Relaxed crystal structures

Al2O2(TeO3) (P-1), relaxed in r2SCAN:
{"group": "P-1", "cell": {"a": 4.884, "b": 7.47, "c": 6.476, "alpha": 60.44, "beta": 85.9, "gamma": 108.85}, "sites": [["Al", "2i", 0.2082, 0.413, -0.0066], ["Al", "2i", 0.3985, 0.8005, -0.0086], ["Te", "2i", 0.8798, 0.807, 0.3754], ["O", "2i", 0.2827, 0.9067, 0.1838], ["O", "2i", 0.8641, 0.0958, 0.2098], ["O", "2i", 0.6573, 0.6934, 0.2042], ["O", "2i", 0.4575, 0.3043, 0.1752], ["O", "2i", 0.0735, 0.527, 0.168]]}

PbAl2O4 (Cm), relaxed in r2SCAN:
{"group": "Cm", "cell": {"a": 5.285, "b": 9.237, "c": 7.871, "beta": 90.24}, "sites": [["Pb", "2a", 0, 0, 0], ["Pb", "2a", 0.1017, 0, 0.4958], ["Al", "4b", 0.0053, 0.3338, 0.7297], ["Al", "4b", 0.0142, 0.333, 0.2857], ["O", "2a", 0.3764, 0, 0.2235], ["O", "2a", 0.6264, 0, 0.8018], ["O", "4b", 0.1868, 0.1845, 0.7931], ["O", "4b", 0.3287, 0.3154, 0.2212], ["O", "4b", 0.4675, 0.1588, 0.5073]]}

PbAl2O4 (Amm2), relaxed in r2SCAN:
{"group": "Amm2", "cell": {"a": 7.926, "b": 8.836, "c": 5.396}, "sites": [["Pb", "2a", 0, 0, 0], ["Pb", "2b", 0.5, 0, 0.0093], ["Al", "8f", 0.2132, 0.1763, 0.5041], ["O", "4c", 0.2329, 0, 0.6538], ["O", "4d", 0, 0.2127, 0.4502], ["O", "8f", 0.2986, 0.1822, 0.201]]}

PbAl2O4 (Cmcm), relaxed in r2SCAN:
{"group": "Cmcm", "cell": {"a": 9.368, "b": 5.235, "c": 15.684}, "sites": [["Pb", "4a", 0, 0, 0], ["Pb", "4c", 0, 0.1037, 0.25], ["Al", "16h", 0.3336, 0.0102, 0.1387], ["O", "8f", 0, 0.3783, 0.1065], ["O", "16h", 0.3137, 0.3268, 0.1062], ["O", "8g", 0.1575, 0.461, 0.25]]}

Al2SnO4 (Cm), relaxed in r2SCAN:
{"group": "Cm", "cell": {"a": 5.276, "b": 9.34, "c": 7.745, "beta": 90.33}, "sites": [["Sn", "2a", 0, 0, 0], ["Sn", "2a", 0.1531, 0, 0.4917], ["Al", "4b", 0.009, 0.3338, 0.757], ["Al", "4b", 0.0348, 0.3312, 0.3045], ["O", "2a", 0.394, 0, 0.2512], ["O", "2a", 0.6301, 0, 0.8326], ["O", "4b", 0.1923, 0.1876, 0.8245], ["O", "4b", 0.3457, 0.3125, 0.2379], ["O", "4b", 0.4671, 0.1539, 0.5302]]}

BaAl2O4 (P63/mcm), relaxed in r2SCAN:
{"group": "P6_3/mcm", "cell": {"a": 5.311, "c": 16.596}, "sites": [["Ba", "2a", 0, 0, 0.25], ["Ba", "2b", 0, 0, 0], ["Al", "8h", "1/3", "2/3", 0.1449], ["O", "4c", "1/3", "2/3", 0.25], ["O", "12k", 0.3714, 0, 0.1129]]}
